Relaxed surfaces of Zr2Zn2In (P4/mbm)

Miller indices refer to the conventional cell with roughly a = 7.5 Å, c = 3.4 Å. A slab's termination, or an adsorbate's site, needn't be the most stable one. Unless it was free, the lattice is the bulk crystal's, which may come from another functional.

A (211) slab (10 In, 20 Zn and 20 Zr atoms), relaxed in r2SCAN with the first 17 atoms held:
50
Lattice="8.1577 0 0 5.1734 9.7036 0 0 0 26.2098" pbc="T T F"
In 3.681 6.15 11.52
Zr 5.61 3.681 12.293
Zn 5.964 0.876 12.373
Zn 7.805 8.083 12.434
Zr 5.085 8.83 12.641
In 8.506 2.323 12.718
Zr 8.943 5.519 12.796
Zn 6.223 6.267 13.003
Zr 3.245 0.965 13.144
Zn 2.89 3.77 13.064
In 10.347 8.2 13.917
Zr 4.118 5.731 14.69
Zn 1.139 0.429 14.831
Zn 4.472 2.926 14.77
Zr 6.578 1.177 15.038
In 7.014 4.373 15.115
Zr 7.45 7.569 15.192
Zn 5.922 6.552 7.469
Zn 2.612 4.097 7.558
Zr 5.641 9.243 7.655
Zn 9.228 2.15 7.952
Zr 8.065 4.672 8.018
In 8.507 7.971 8
Zr 3.73 1.414 8.105
Zn 11.007 9.353 8.135
Zr 11.491 6.587 8.382
In 5.189 4.044 8.985
Zr 7.122 1.622 9.713
Zn 9.338 6.036 10.035
Zn 12.613 8.524 10.007
Zr 6.581 6.701 10.223
Zr 2.303 3.424 10.317
In 1.851 0.246 10.357
Zn 4.422 1.703 10.669
Zn 7.743 4.158 10.663
Zr 9.938 8.604 10.789
Zn 4.727 8.3 15.414
Zr 1.703 3.024 15.478
Zn 9.58 5.801 15.463
In 3.725 0.509 16.348
Zr 10.789 7.67 17.046
Zn 3.048 4.874 17.259
Zn 7.879 2.344 17.401
Zr 5.216 3.152 17.388
In 5.566 6.284 17.525
Zr 6.045 9.52 17.529
Zn 6.313 0.457 17.815
Zr 8.401 4.986 17.819
Zn 8.191 7.681 17.929
In 2.308 2.437 18.463

A (301) slab (12 In, 24 Zn and 24 Zr atoms), relaxed in r2SCAN:
60
Lattice="7.374 0 0 0 12.8034 0 0 0 27.4822" pbc="T T F"
Zn 4.802 9.37 7.701
Zn 6.396 4.104 8.352
Zr 5.07 6.468 8.394
In 7.325 8.505 8.378
Zn 2.73 7.847 8.543
Zr 2.349 10.559 8.536
Zr 1.16 5.676 9.141
Zn 4.627 11.834 9.236
In 3.711 3.651 9.275
Zr 6.117 1.381 9.495
Zn 0.949 2.99 9.691
Zr 2.392 0.699 10.045
In 7.291 11.361 10.102
Zr 4.689 9.137 10.392
Zn 6.529 7.047 10.601
Zr 1.476 8.611 11.122
Zn 2.834 11.056 11.128
Zr 6.189 4.245 11.238
In 3.691 6.285 11.218
Zn 4.497 2.022 11.509
Zn 0.931 5.96 11.931
Zr 2.315 3.582 12.208
Zr 5.137 12.13 12.234
In 0.022 1.474 12.309
Zn 6.496 9.693 12.417
Zn 2.771 0.83 12.846
Zr 1.12 11.466 13.196
Zr 6.114 7.089 13.342
In 3.671 9.353 13.309
Zn 4.582 4.783 13.488
Zn 0.895 8.812 13.994
Zr 2.427 6.506 14.14
In 7.358 4.241 14.174
Zr 4.807 2.129 14.286
Zn 6.458 12.765 14.637
Zn 2.809 3.901 15.065
Zr 1.45 1.465 15.248
In 3.709 12.12 15.173
Zr 6.001 10.012 15.274
Zn 4.618 7.634 15.551
Zn 0.81 11.572 15.973
Zr 2.502 9.35 16.244
In 0.004 7.31 16.264
Zn 6.521 2.539 16.354
Zr 5.163 4.984 16.36
Zn 2.842 6.548 16.881
Zr 1.002 4.457 17.09
Zr 6.079 0.092 17.437
In 3.604 2.233 17.381
Zn 4.636 10.604 17.791
Zr 2.43 12.214 17.987
Zn 0.94 1.761 18.246
In 0.024 9.944 18.207
Zr 4.847 7.918 18.341
Zr 6.036 3.036 18.946
Zn 6.417 5.748 18.939
In 3.638 5.09 19.104
Zr 1.383 7.127 19.089
Zn 2.709 9.491 19.13
Zn 1.115 4.225 19.782

A (221) slab (12 In, 24 Zn and 24 Zr atoms), relaxed in r2SCAN with the first 20 atoms held:
60
Lattice="10.4284 0 0 5.2142 8.7108 0 0 0 26.9771" pbc="T T F"
Zn 7.821 6.083 11.677
Zr 5.971 8.221 11.73
Zr 9.671 8.221 11.73
Zn 2.607 1.649 11.783
Zr 7.821 3.413 12.336
Zn 6.584 0.908 12.774
Zn 9.059 0.908 12.774
In 5.214 5.263 12.774
In 10.428 5.263 12.774
Zr 13.035 7.114 13.212
Zn 2.607 0.167 13.765
Zr 4.457 2.305 13.818
Zr 11.185 2.305 13.818
Zn 13.035 4.443 13.871
Zr 7.821 6.207 14.425
Zn 6.584 3.703 14.862
Zn 9.059 3.703 14.862
In 5.214 8.058 14.862
In 10.428 8.058 14.862
Zr 7.821 1.198 15.3
Zn 7.821 0.363 7.316
Zn 7.821 4.912 7.569
Zr 6.207 2.502 7.739
Zr 9.436 2.502 7.739
Zn 3.89 3.891 8.297
Zn 11.752 3.891 8.297
Zr 13.035 6.403 8.358
In 5.231 8.362 8.606
In 10.412 8.362 8.606
Zr 2.607 1.519 9.06
Zn 7.821 7.383 9.351
Zn 7.821 3.422 9.711
Zr 5.845 5.354 9.659
Zr 9.797 5.354 9.659
Zr 7.821 0.677 10.228
In 5.19 2.433 10.702
In 10.453 2.433 10.702
Zn 11.791 6.891 10.723
Zn 14.28 6.891 10.723
Zr 2.607 4.339 10.969
Zn 2.607 2.932 15.804
Zr 4.393 5.086 15.873
Zr 11.25 5.086 15.873
Zn 13.035 7.251 16
Zr 2.607 0.324 16.583
Zn 6.555 6.482 16.862
Zn 9.088 6.482 16.862
In 5.247 2.17 17.034
In 10.395 2.17 17.034
Zr 7.821 4.015 17.414
Zr 11.164 7.916 17.952
Zr 14.907 7.916 17.952
Zn 13.035 5.783 18.133
Zn 7.821 1.171 18.158
Zr 2.607 3.036 18.444
In 5.261 5.009 18.916
In 10.381 5.009 18.916
Zn 1.333 0.498 19.151
Zn 3.881 0.498 19.151
Zr 7.821 6.7 19.294

A (111) slab (16 In, 32 Zn and 32 Zr atoms), relaxed in r2SCAN:
80
Lattice="8.1577 0 0 5.1734 16.0401 0 0 0 26.5986" pbc="T T F"
Zn 4.059 1.667 7.444
Zn 7.616 15.703 7.362
Zr 1.417 2.095 8.214
Zn 7.366 4.147 8.151
Zr 8.169 10.169 8.253
Zn 5.79 12.075 8.291
In 6.62 1.152 8.818
Zr 7.407 6.85 8.846
In 8.534 13.216 8.833
In 5.25 9.189 8.905
Zr 11.249 11.485 8.886
Zr 4.771 3.714 9.047
In 1.948 5.232 8.963
Zr 5.734 14.782 9.064
Zn 11.05 14.398 9.285
Zn 4.475 6.584 9.515
Zr 10.409 8.336 9.692
Zr 3.76 0.192 9.894
Zn 2.7 2.784 10.612
Zn 7.762 8.87 10.613
Zn 1.123 0.864 10.698
Zr 8.102 3.362 10.743
Zn 9.339 10.771 10.652
Zn 6.168 5.307 10.808
Zn 4.433 13.038 10.758
Zr 6.661 11.431 10.906
In 8.654 6.46 11.733
Zr 12.217 15.714 11.717
In 5.229 2.356 11.849
Zr 3.507 5.095 11.837
In 3.686 10.391 11.807
Zr 9.984 13.143 11.813
In 7.094 14.505 11.917
Zr 5.64 7.814 11.952
Zn 2.89 7.766 12.447
Zn 9.565 15.778 12.562
Zr 2.377 1.466 13.131
Zr 8.936 9.474 13.109
Zn 7.726 2.052 13.194
Zn 9.379 4.041 13.173
Zn 6.141 10.18 13.426
Zn 7.794 12.168 13.404
Zr 6.584 4.746 13.489
Zr 4.986 12.755 13.467
Zn 11.128 14.483 14.037
Zn 4.472 6.454 14.152
Zr 9.88 6.406 14.647
In 10.291 11.865 14.749
In 5.442 15.755 14.682
Zr 5.536 1.078 14.786
In 3.677 3.83 14.792
Zr 3.855 9.126 14.761
In 6.866 7.76 14.866
Zr 8.477 14.547 14.882
Zr 8.859 2.79 15.693
Zn 2.93 1.182 15.84
Zn 9.352 8.914 15.791
Zn 6.181 3.45 15.947
Zr 7.418 10.858 15.856
Zn 6.24 13.357 15.901
Zn 7.758 5.35 15.986
Zn 4.662 11.437 15.987
Zr 11.76 14.028 16.704
Zr 5.111 5.884 16.907
Zn 2.887 7.637 17.084
Zn 9.644 15.863 17.314
Zr 6.801 15.479 17.535
In 5.415 8.989 17.635
Zr 10.75 10.506 17.552
Zr 4.271 2.735 17.713
In 2.112 5.032 17.694
In 6.986 1.004 17.766
Zr 8.113 7.371 17.753
In 8.9 13.069 17.781
Zn 1.573 2.146 18.307
Zr 7.351 4.051 18.346
Zn 8.154 10.074 18.448
Zr 5.946 12.125 18.385
Zn 11.461 12.553 19.155
Zn 4.92 14.558 19.237
